Relaxed structures from a DFT study of these cases:
- an O vacancy with added 2 H near the interface of amorphous HfO2 on amorphous InGaZn4O7
- an O vacancy near the interface of amorphous HfO2 on amorphous InGaZn4O7

They can include metastable forms and reference structures, such as a clean host or a free molecule. Learned potentials proposed many of the starting structures, and made any amorphous part.

A periodic cell (Ga11H2Hf40In11O156Zn44, charge +4), relaxed in r2SCAN:
264
Lattice="11 0 0 0 11 0 0 0 26.5684" pbc="T T T"
O 4.343 8.56 0.232
O 10.95 7.105 0.616
In 1.414 2.469 0.851
O 2.828 6.438 0.859
O 6.79 8.885 0.911
O 9.692 9.482 0.883
Zn 0.179 10.714 1.026
Zn 7.401 7.036 1.093
Zn 5.896 1.727 1.37
O 6.262 5.491 1.351
O 1.09 4.412 1.453
Zn 2.812 8.368 1.489
In 7.952 10.467 1.582
O 5.144 10.906 1.6
O 1.799 9.924 1.777
O 10.838 1.454 2.036
Zn 4.537 5.984 1.954
Zn 3.327 0.03 2.241
Zn 10.219 8.038 2.162
O 7.743 1.292 2.529
O 2.577 1.868 2.543
O 5.443 3.2 2.538
Zn 5.528 9.046 2.464
Zn 1.804 5.642 2.637
O 8.944 3.929 2.654
Zn 6.989 4.282 2.701
O 8.62 7.067 2.798
Ga 9.3 2.167 2.851
O 4.265 7.698 2.926
O 3.483 5.263 3.583
O 7.065 9.77 3.582
Zn 0.979 1.559 3.667
In 3.814 3.108 3.754
O 0.407 6.226 3.932
In 9.313 5.454 4.011
O 10.303 9.004 4.038
O 4.017 10.648 4.127
Zn 8.218 8.411 4.225
Zn 5.914 0.209 4.299
O 10.059 1.728 4.58
O 7.325 4.935 4.625
Ga 3.728 6.945 4.619
O 2.265 8.285 4.629
Ga 0.492 7.857 4.887
O 5.245 2.071 4.974
O 1.916 3.044 5.046
Zn 10.191 10.754 4.982
O 1.248 0.153 5.221
Ga 2.76 9.974 5.195
Zn 6.549 3.393 5.414
Zn 1.197 4.895 5.412
O 5.174 7.373 5.702
O 10.26 4.714 5.891
O 8.406 7.343 5.865
O 2.662 5.999 6.079
Zn 6.67 6.147 6.102
Zn 9.687 2.853 6.181
Ga 1.588 1.701 6.277
O 6.086 10.84 6.339
O 8.979 10.487 6.435
Zn 4.873 1.386 6.713
O 0.36 7.667 6.726
Zn 5.363 9.027 6.65
O 7.85 2.46 6.795
O 5.534 4.51 6.79
O 3.243 9.385 6.967
Ga 7.661 0.597 7.057
O 3.034 1.132 7.21
Zn 8.336 8.834 7.189
In 9.701 6.363 7.33
Zn 2.264 7.545 7.322
Zn 3.876 5.191 7.356
O 0.245 2.124 7.488
H 0.526 9.605 7.597
O 7.753 5.552 7.934
O 6.517 8.463 8.209
In 6.693 3.709 8.412
O 0.882 10.094 8.364
Ga 2.769 10.654 8.358
O 5.313 2.104 8.454
Zn 0.894 3.898 8.597
O 2.761 4.174 8.693
O 10.58 5.229 8.81
O 3.524 6.99 8.754
O 9.234 8.22 8.829
O 7.551 0.324 8.852
Ga 0.284 1.048 9.166
Zn 3.466 2.445 9.22
Zn 4.7 8.418 9.374
O 4.164 10.286 9.546
In 6.948 6.549 9.569
O 2.073 1.006 9.654
H 10.017 3.134 9.734
Zn 5.656 0.726 9.81
O 5.488 4.975 9.932
O 10.876 2.757 9.981
In 7.606 9.472 9.984
In 10.799 9.1 10.147
O 10.052 0.137 10.165
O 7.529 3.223 10.395
In 3.443 5.565 10.351
Zn 8.234 1.387 10.518
Ga 10.364 5.963 10.475
O 0.632 7.253 10.618
O 6.083 8.057 10.766
O 8.527 6.211 10.939
O 4.292 2.012 10.965
O 6.888 0.09 11.226
Zn 5.669 3.449 11.349
O 1.563 9.76 11.438
O 9.022 9.03 11.515
In 3.271 10.981 11.518
Zn 8.446 4.401 11.742
O 2.511 4.478 11.844
O 10.5 4.688 11.821
Zn 2.022 7.965 11.919
Zn 10.839 2.785 12.017
O 3.725 6.949 11.995
Zn 9.555 10.799 12.213
O 9.152 1.73 12.323
Zn 2.877 2.644 12.416
O 4.71 9.788 12.513
Zn 8.336 7.513 12.584
Ga 5.14 8 12.6
O 1.093 1.893 13.08
O 5.185 4.067 13.111
Zn 6.331 10.846 13.055
Zn 0.311 5.685 13.293
O 3.734 1.005 13.405
O 6.566 7.083 13.374
Zn 3.47 5.174 13.471
O 8.193 4.176 13.621
O 1.362 7.29 13.591
O 6.571 1.679 13.826
Ga 8.293 2.343 13.921
O 9.585 6.749 13.898
O 10.228 10.106 13.857
Zn 0.926 0.134 13.981
Zn 6.458 5.136 14.034
O 7.202 9.615 14.297
O 3.011 3.299 14.398
Zn 10.755 8.281 14.356
Zn 4.04 10.338 14.608
Hf 4.841 2.306 14.704
O 10.912 4.362 14.727
O 4.529 8.307 14.652
O 2.108 9.847 14.856
Hf 1.226 2.89 15.116
O 9.313 1.546 15.215
O 3.099 5.864 15.282
Hf 2.53 7.806 15.317
Hf 9.24 5.359 15.447
Hf 8.769 10.353 15.422
Hf 6.521 7.924 15.522
O 7.244 5.973 15.646
O 1.012 1.072 15.787
O 4.764 0.724 15.999
O 5.187 3.858 15.969
O 0.635 7.722 16.081
O 8.5 8.378 16.135
O 8.213 3.813 16.258
O 10.403 9.951 16.513
O 7.564 0.447 16.603
O 1.927 3.514 16.894
O 5.236 6.524 16.993
O 5.872 9.092 17.028
Hf 1.396 10.388 16.986
Hf 3.478 4.866 17.05
O 2.896 8.827 17.1
Hf 8.76 2.1 17.24
O 9.76 6.046 17.239
Hf 6.59 4.698 17.416
Hf 10.183 8.047 17.492
Hf 5.827 0.087 17.693
O 10.23 3.513 18.098
O 2.017 0.799 18.189
Hf 4.426 7.938 18.187
O 10.134 0.985 18.295
O 7.218 2.835 18.319
O 2.948 6.29 18.375
O 4.838 4.241 18.469
Hf 0.907 2.377 18.576
O 0.434 9.391 18.608
O 7.604 5.82 18.78
O 8.799 8.654 18.943
O 4.658 9.902 18.94
O 7.411 0.232 19.063
O 5.072 1.494 19.233
Hf 9.49 5.118 19.242
O 2.219 3.799 19.404
O 0.271 6.881 19.363
Hf 9.294 10.615 19.596
O 5.567 7.437 19.843
Hf 4.128 3.228 20.09
Hf 1.779 5.669 20.175
Hf 7.126 1.959 20.33
Hf 7.612 7.7 20.298
O 8.581 3.616 20.392
Hf 1.017 8.753 20.41
O 0.538 1.981 20.537
O 2.341 10.303 20.57
Hf 4.299 10.953 20.568
O 10.867 4.693 20.783
O 2.662 7.561 20.763
O 8.902 1.1 20.877
O 8.915 6.401 20.955
O 5.843 3.405 21.121
O 10.806 10.307 21.059
O 3.282 1.659 21.18
O 3.574 5.043 21.24
O 8.272 9.498 21.313
O 6.091 0.504 21.476
Hf 9.926 2.716 21.598
Hf 4.64 7.315 21.697
Hf 1.532 0.71 21.83
O 4.651 9.402 21.892
O 10.893 7.943 22.107
O 6.656 7.936 22.187
O 1.355 5.888 22.387
Hf 10.151 5.874 22.496
O 7.815 2.492 22.707
O 5.692 5.849 22.744
Hf 6.508 9.998 22.733
Hf 9.811 9.83 22.855
O 10.791 1.108 22.963
O 1.702 3.231 22.98
Hf 6.488 4.022 22.985
O 1.609 9.684 22.986
O 10.251 3.898 23.228
Hf 2.935 4.649 23.179
O 3.539 7.235 23.431
O 8.227 5.442 23.45
Hf 1.516 7.697 23.452
O 8.209 10.816 23.617
O 4.581 3.424 23.652
O 2.338 0.959 23.776
O 8.798 8.204 23.808
Hf 7.053 7.025 24.119
O 5.662 0.531 24.287
Hf 0.479 2.433 24.48
O 10.961 6.672 24.545
O 5.978 8.834 24.551
Hf 7.709 1.47 24.665
O 10.748 9.629 24.733
Hf 4.005 1.839 24.867
Zn 9.055 4.095 24.902
O 7.118 3.531 24.994
O 2.489 5.592 24.974
Hf 1.798 10.398 24.96
O 9.493 2.026 25.134
O 2.113 8.383 25.307
O 5.55 6.099 25.356
Hf 3.853 7.121 25.522
O 2.319 2.861 25.6
Hf 9.827 8.054 25.64
O 10.884 4.062 25.727
O 3.6 10.967 25.813
O 8.2 6.909 25.913
O 0.795 0.812 26.072
Hf 5.497 10.138 26.077
Zn 5.858 4.351 26.283
Hf 0.969 5.587 26.328
O 7.167 0.436 26.415
O 5.014 2.583 26.407

A periodic cell (Ga11H2Hf40In11O156Zn44, charge +4), relaxed in r2SCAN:
264
Lattice="11 0 0 0 11 0 0 0 26.5684" pbc="T T T"
O 4.341 8.539 0.247
O 10.947 7.106 0.624
In 1.412 2.486 0.813
O 2.81 6.432 0.889
O 6.765 8.858 0.932
O 9.682 9.479 0.879
Zn 0.167 10.717 0.984
Zn 7.371 7.015 1.08
Zn 5.883 1.73 1.39
O 6.211 5.491 1.371
O 1.065 4.412 1.461
Zn 2.785 8.366 1.473
In 7.93 10.441 1.581
O 5.154 10.9 1.579
O 1.785 9.929 1.764
O 10.814 1.469 1.966
Zn 4.506 6.007 2.014
Zn 3.323 0.048 2.166
Zn 10.183 8.03 2.155
O 7.701 1.285 2.499
O 2.57 1.875 2.502
Zn 5.486 9.04 2.476
O 5.386 3.197 2.56
O 8.868 3.921 2.593
Zn 1.789 5.63 2.649
Zn 6.92 4.28 2.728
Ga 9.267 2.164 2.776
O 8.588 7.048 2.805
O 4.213 7.703 2.99
Zn 0.959 1.59 3.607
O 7.055 9.752 3.583
O 3.428 5.27 3.676
In 3.778 3.086 3.789
In 9.29 5.408 3.95
O 0.376 6.191 3.954
O 10.278 8.963 4.021
O 4.031 10.638 4.052
Zn 8.171 8.373 4.249
Zn 5.913 0.208 4.289
O 10.038 1.732 4.484
O 7.297 4.929 4.654
Ga 3.635 6.938 4.692
O 2.223 8.279 4.727
Zn 10.227 10.771 4.828
Ga 0.459 7.82 4.899
O 5.221 2.06 5.009
O 1.885 2.984 5.013
O 1.253 0.127 5.123
Ga 2.767 9.994 5.11
Zn 1.148 4.787 5.405
Zn 6.51 3.393 5.474
O 10.18 4.616 5.841
O 5.059 7.328 5.804
O 8.301 7.378 5.943
Zn 6.588 6.138 6.099
Zn 9.649 2.72 6.176
O 2.433 5.969 6.212
Ga 1.554 1.636 6.252
O 9.088 10.567 6.347
O 6.115 10.796 6.308
Zn 4.87 1.321 6.735
O 0.052 7.717 6.712
Zn 5.606 8.953 6.721
O 7.789 2.425 6.782
O 5.456 4.541 6.861
O 3.414 9.485 6.923
Ga 7.688 0.541 7.008
O 3.014 1.016 7.121
H 3.236 8.545 7.104
Zn 9.166 8.854 7.1
In 9.52 6.115 7.225
O 0.138 1.974 7.344
Zn 3.85 5.391 7.452
H 0.798 9.252 7.678
Zn 1.525 6.852 7.852
O 7.726 5.471 8.035
O 6.206 8.341 8.442
Ga 2.726 10.699 8.439
O 5.202 2.087 8.492
In 6.597 3.693 8.475
O 1.074 9.767 8.458
O 10.978 5.74 8.698
O 3.29 6.984 8.722
O 7.505 0.31 8.792
O 2.675 4.261 8.884
O 9.195 8.352 8.918
Ga 0.173 1.281 9.131
Zn 0.806 4.016 9.059
Zn 3.389 2.503 9.247
O 1.976 1.075 9.556
In 6.876 6.602 9.609
O 4.097 10.33 9.648
Zn 5.682 0.685 9.745
Zn 4.554 8.382 9.692
O 10.602 2.853 9.866
In 7.606 9.492 9.946
O 10.018 0.209 10.048
O 5.417 5.048 9.999
In 10.784 9.276 10.213
Zn 8.303 1.445 10.443
O 7.408 3.224 10.437
In 3.401 5.66 10.465
Ga 10.376 6.198 10.46
O 0.649 7.474 10.71
O 8.553 6.249 10.875
O 4.123 2.177 11.043
O 6.276 8.133 10.958
O 6.891 0.176 11.184
Zn 5.648 3.457 11.415
O 3.767 7.507 11.487
O 9.032 9.123 11.544
In 3.352 0.111 11.603
Zn 8.569 4.401 11.61
O 10.627 4.783 11.647
Zn 10.809 2.769 11.806
O 1.521 10.063 11.779
Zn 2.006 8.196 12.017
O 2.51 4.796 12.147
O 9.144 1.73 12.313
Zn 9.457 10.832 12.325
Zn 2.809 2.792 12.45
Zn 8.319 7.578 12.565
Ga 5.191 8.099 12.626
O 4.773 9.906 12.628
O 1.065 1.973 12.97
Zn 6.431 10.912 13.044
Zn 0.657 5.539 13.135
O 5.187 4.088 13.193
O 6.575 7.08 13.386
O 3.727 1.074 13.472
O 8.265 4.2 13.507
O 1.474 7.258 13.599
Zn 1.057 0.007 13.723
Zn 3.559 5.063 13.844
O 9.582 6.762 13.844
O 6.595 1.731 13.857
Ga 8.326 2.388 13.919
Zn 6.565 5.164 13.933
O 10.263 10.072 13.893
Zn 10.784 8.21 14.29
O 7.24 9.616 14.26
O 2.962 3.26 14.453
O 10.964 4.37 14.614
O 4.538 8.186 14.58
Zn 4.091 10.348 14.612
Hf 4.841 2.295 14.745
O 2.209 9.8 14.824
Hf 1.135 2.774 15.044
O 9.379 1.585 15.192
Hf 9.303 5.355 15.339
Hf 2.582 7.784 15.348
Hf 8.793 10.355 15.41
O 3.047 5.824 15.52
Hf 6.552 7.883 15.519
O 1.022 0.92 15.61
O 7.287 5.94 15.6
O 4.782 0.71 16.012
O 5.077 3.837 16.062
O 0.655 7.894 16.068
O 8.499 8.375 16.127
O 8.223 3.804 16.182
O 7.578 0.488 16.558
O 10.321 10.003 16.621
O 1.82 3.383 16.851
Hf 1.37 10.324 16.882
O 5.384 6.587 17.002
O 5.869 9.133 16.96
O 9.826 6.042 17.144
O 2.944 8.797 17.108
Hf 8.765 2.125 17.215
Hf 3.367 4.709 17.231
Hf 6.602 4.731 17.369
Hf 10.165 8.039 17.474
Hf 5.864 0.084 17.674
O 1.968 0.744 18.096
O 10.241 3.528 18.075
Hf 4.484 7.934 18.174
O 10.147 1.031 18.306
O 7.241 2.86 18.299
O 2.999 6.298 18.439
Hf 0.898 2.327 18.54
O 4.895 4.283 18.533
O 0.454 9.343 18.6
O 7.672 5.822 18.741
O 8.807 8.643 18.942
O 7.461 0.246 19.03
O 4.737 9.881 18.954
O 5.102 1.492 19.225
O 2.312 3.833 19.246
Hf 9.548 5.123 19.203
O 0.27 6.819 19.348
Hf 9.329 10.609 19.565
O 5.595 7.415 19.858
Hf 4.179 3.224 20.112
Hf 1.806 5.66 20.181
Hf 7.174 1.964 20.304
Hf 7.642 7.679 20.299
O 8.623 3.609 20.382
Hf 1.044 8.755 20.396
O 0.601 1.99 20.528
O 2.378 10.295 20.553
Hf 4.341 10.946 20.56
O 10.911 4.665 20.775
O 2.654 7.536 20.827
O 8.941 1.089 20.866
O 8.936 6.375 20.959
O 10.838 10.303 21.041
O 5.889 3.39 21.13
O 3.313 1.651 21.168
O 3.565 4.98 21.261
O 8.307 9.488 21.305
O 6.136 0.49 21.456
Hf 9.968 2.709 21.575
Hf 4.67 7.32 21.707
Hf 1.568 0.7 21.819
O 4.674 9.398 21.899
O 10.912 7.926 22.094
O 6.683 7.937 22.19
O 1.366 5.854 22.411
Hf 10.173 5.854 22.49
O 7.844 2.482 22.716
O 5.727 5.842 22.732
Hf 6.541 9.996 22.726
Hf 9.841 9.822 22.837
O 10.822 1.085 22.954
O 1.714 3.19 22.959
Hf 6.521 4.011 22.993
O 1.621 9.671 22.969
O 10.271 3.878 23.221
Hf 2.937 4.612 23.198
O 3.566 7.206 23.44
Hf 1.544 7.681 23.429
O 8.255 5.428 23.467
O 8.239 10.806 23.608
O 4.605 3.412 23.654
O 2.391 0.929 23.756
O 8.819 8.194 23.804
Hf 7.074 7.018 24.114
O 5.681 0.517 24.275
Hf 0.492 2.413 24.465
O 10.983 6.668 24.55
O 5.99 8.815 24.552
Hf 7.732 1.453 24.661
O 10.768 9.626 24.73
Hf 4.034 1.817 24.859
Zn 9.076 4.076 24.9
Hf 1.82 10.382 24.941
O 7.136 3.515 25.007
O 2.511 5.571 25
O 9.514 2.013 25.137
O 2.134 8.369 25.291
O 5.569 6.085 25.353
Hf 3.869 7.101 25.524
O 2.344 2.849 25.568
Hf 9.839 8.054 25.63
O 10.914 4.047 25.723
O 3.617 10.951 25.815
O 8.207 6.916 25.919
O 0.82 0.806 26.044
Hf 5.51 10.116 26.072
Zn 5.859 4.34 26.282
Hf 0.971 5.596 26.328
O 7.193 0.383 26.387
O 5.034 2.565 26.411

A periodic cell (Ga11H2Hf40In11O156Zn44, charge +4), relaxed in r2SCAN:
264
Lattice="11 0 0 0 11 0 0 0 26.5684" pbc="T T T"
O 4.359 8.556 0.235
O 10.97 7.101 0.623
In 1.448 2.451 0.863
O 2.855 6.422 0.862
O 6.81 8.867 0.921
O 9.718 9.469 0.895
Zn 0.21 10.698 1.024
Zn 7.438 7.023 1.113
Zn 5.929 1.718 1.381
O 6.294 5.475 1.352
O 1.116 4.397 1.452
Zn 2.843 8.345 1.513
In 7.973 10.448 1.59
O 5.181 10.894 1.603
O 1.831 9.909 1.774
O 10.877 1.436 2.026
Zn 4.563 5.95 1.959
Zn 3.362 0.008 2.243
Zn 10.243 8.026 2.182
O 7.771 1.28 2.519
Zn 5.561 9.024 2.486
O 2.608 1.846 2.554
O 5.473 3.185 2.553
O 8.988 3.903 2.649
Zn 7.032 4.257 2.692
Zn 1.828 5.591 2.672
O 8.651 7.043 2.819
Ga 9.338 2.137 2.852
O 4.298 7.666 2.928
O 3.519 5.228 3.592
O 7.108 9.736 3.597
Zn 1.011 1.5 3.672
In 3.846 3.069 3.771
In 9.351 5.415 4.026
O 0.441 6.164 3.974
O 10.351 8.948 4.068
O 4.062 10.581 4.111
Zn 5.945 0.161 4.323
Zn 8.271 8.387 4.271
O 10.09 1.669 4.564
O 7.367 4.884 4.617
Ga 3.77 6.912 4.626
O 2.3 8.23 4.638
Ga 0.531 7.798 4.923
O 5.27 2.026 4.989
Zn 10.251 10.71 5.029
O 1.956 2.996 5.096
O 1.303 0.101 5.191
Ga 2.803 9.924 5.191
Zn 6.616 3.322 5.401
Zn 1.22 4.828 5.472
O 5.23 7.338 5.691
O 10.285 4.627 5.91
O 8.482 7.261 5.894
O 2.711 5.956 6.09
Zn 6.729 6.112 6.075
Zn 9.733 2.75 6.215
Ga 1.575 1.639 6.305
O 8.961 10.379 6.4
O 6.092 10.795 6.362
Zn 4.884 1.334 6.728
Zn 5.391 8.977 6.665
O 7.869 2.39 6.791
O 5.623 4.478 6.766
O 0.413 7.585 6.764
O 3.292 9.359 6.964
Ga 7.691 0.523 7.051
O 3.04 1.107 7.239
Zn 3.861 4.892 7.183
Zn 8.448 8.732 7.242
O 0.1 1.777 7.381
In 9.806 6.212 7.354
Zn 2.338 7.471 7.375
H 0.639 9.345 7.706
O 7.857 5.486 7.977
O 6.544 8.423 8.24
In 6.747 3.679 8.412
O 0.957 9.902 8.447
Ga 2.763 10.608 8.366
O 5.33 2.104 8.455
O 2.882 4.186 8.671
O 7.58 0.286 8.852
O 3.452 7.173 8.934
O 9.237 8.184 8.942
O 10.711 5.27 8.97
Ga 0.273 1.108 9.13
Zn 3.45 2.412 9.184
Zn 4.734 8.502 9.421
H 10.215 3.346 9.481
In 6.995 6.594 9.526
O 4.176 10.345 9.567
O 2.05 0.975 9.651
Zn 1.234 4.294 9.713
Zn 5.68 0.736 9.794
O 10.871 2.792 9.94
O 5.614 4.99 9.934
In 7.611 9.469 10.022
O 10.086 0.183 10.191
In 10.831 9.173 10.236
In 3.662 5.632 10.325
O 7.521 3.177 10.408
Zn 8.28 1.365 10.487
Ga 10.243 6.113 10.532
O 0.552 7.33 10.813
O 6.063 8.05 10.811
O 4.26 2.036 10.978
O 8.445 6.246 11.019
O 6.874 0.111 11.226
Zn 5.697 3.402 11.352
O 2.321 4.422 11.379
In 3.278 0.022 11.53
O 9.005 9.071 11.569
O 1.575 9.794 11.634
Zn 8.421 4.388 11.711
O 10.468 4.708 11.798
Zn 10.717 2.77 11.986
Zn 2.028 7.951 12.015
O 3.73 6.829 12.148
Zn 2.804 2.727 12.299
Zn 9.501 10.817 12.285
O 9.085 1.717 12.357
O 4.689 9.797 12.541
Ga 5.129 8.008 12.647
Zn 8.312 7.574 12.652
O 1.057 1.895 12.973
O 5.147 4.128 13.066
Zn 6.324 10.865 13.057
Zn 0.249 5.683 13.291
O 3.651 1.021 13.443
O 6.559 7.104 13.419
O 8.168 4.182 13.598
Zn 3.538 5.271 13.584
O 1.382 7.211 13.668
Zn 1.011 0.063 13.831
O 6.501 1.729 13.817
O 9.579 6.758 13.929
O 10.245 10.092 13.884
Ga 8.239 2.362 13.956
Zn 6.467 5.158 13.988
O 2.928 3.418 14.201
O 7.204 9.631 14.275
Zn 10.778 8.274 14.376
Zn 4.035 10.344 14.623
Hf 4.761 2.333 14.673
O 10.859 4.322 14.706
O 4.52 8.293 14.669
O 2.121 9.804 14.849
Hf 1.182 2.846 15.007
O 9.299 1.556 15.212
O 3.087 5.857 15.414
Hf 2.544 7.797 15.391
Hf 8.757 10.365 15.413
Hf 9.224 5.346 15.459
O 7.235 5.953 15.637
Hf 6.506 7.912 15.559
O 1.024 1.018 15.664
O 4.735 0.764 15.991
O 5.074 3.861 15.983
O 0.636 7.808 16.127
O 8.476 8.385 16.14
O 8.177 3.794 16.237
O 7.531 0.477 16.565
O 10.345 9.985 16.556
O 1.904 3.432 16.791
Hf 1.358 10.388 16.937
O 5.309 6.597 17.014
O 5.852 9.153 17.008
Hf 3.396 4.798 17.148
O 2.898 8.857 17.14
O 9.767 6.062 17.23
Hf 8.73 2.098 17.252
Hf 6.568 4.724 17.404
Hf 10.153 8.07 17.508
Hf 5.819 0.129 17.678
O 1.985 0.805 18.127
O 10.224 3.536 18.074
Hf 4.447 7.971 18.203
O 10.145 1.024 18.29
O 7.21 2.871 18.327
O 2.965 6.335 18.395
Hf 0.895 2.384 18.541
O 4.855 4.279 18.493
O 0.388 9.433 18.628
O 7.61 5.813 18.766
O 8.769 8.677 18.943
O 7.453 0.291 19.023
O 4.701 9.923 18.963
O 5.077 1.514 19.234
Hf 9.489 5.119 19.234
O 2.268 3.862 19.252
O 0.288 6.915 19.364
Hf 9.322 10.629 19.587
O 5.58 7.455 19.86
Hf 4.144 3.247 20.1
Hf 1.79 5.699 20.166
Hf 7.15 1.978 20.334
Hf 7.621 7.718 20.317
O 8.602 3.626 20.393
Hf 1.029 8.778 20.408
O 0.581 2.014 20.52
O 2.36 10.328 20.559
Hf 4.319 10.976 20.577
O 10.893 4.704 20.762
O 2.67 7.574 20.786
O 8.931 1.116 20.871
O 8.928 6.41 20.948
O 5.857 3.421 21.121
O 10.825 10.33 21.068
O 3.292 1.686 21.176
O 3.552 5.012 21.235
O 8.293 9.513 21.312
O 6.119 0.514 21.467
Hf 9.96 2.728 21.591
Hf 4.655 7.352 21.714
Hf 1.55 0.727 21.831
O 4.66 9.428 21.913
O 10.905 7.956 22.101
O 6.671 7.963 22.201
O 1.362 5.893 22.389
Hf 10.165 5.886 22.493
O 7.82 2.502 22.701
O 5.706 5.864 22.727
Hf 6.526 10.021 22.747
Hf 9.831 9.837 22.86
O 10.811 1.128 22.957
O 1.707 3.228 22.986
Hf 6.502 4.037 22.987
O 1.626 9.692 22.979
O 10.26 3.914 23.217
Hf 2.937 4.649 23.182
O 8.239 5.456 23.448
O 3.55 7.224 23.437
Hf 1.53 7.703 23.447
O 8.232 10.832 23.616
O 4.594 3.436 23.657
O 2.373 0.958 23.769
O 8.816 8.214 23.814
Hf 7.071 7.038 24.128
O 5.684 0.536 24.281
Hf 0.492 2.435 24.493
O 10.977 6.681 24.542
O 6 8.843 24.558
Hf 7.723 1.479 24.672
O 10.772 9.631 24.733
Hf 4.029 1.844 24.872
Zn 9.074 4.109 24.896
O 7.14 3.541 24.992
O 2.5 5.586 24.98
Hf 1.827 10.399 24.956
O 9.51 2.033 25.131
O 2.135 8.385 25.301
O 5.567 6.1 25.352
Hf 3.864 7.113 25.533
O 2.34 2.855 25.607
Hf 9.85 8.056 25.646
O 10.9 4.069 25.72
O 3.626 10.972 25.817
O 8.222 6.912 25.918
O 0.816 0.807 26.065
Hf 5.517 10.133 26.091
Zn 5.884 4.351 26.285
Hf 0.99 5.584 26.341
O 7.197 0.42 26.41
O 5.05 2.576 26.411
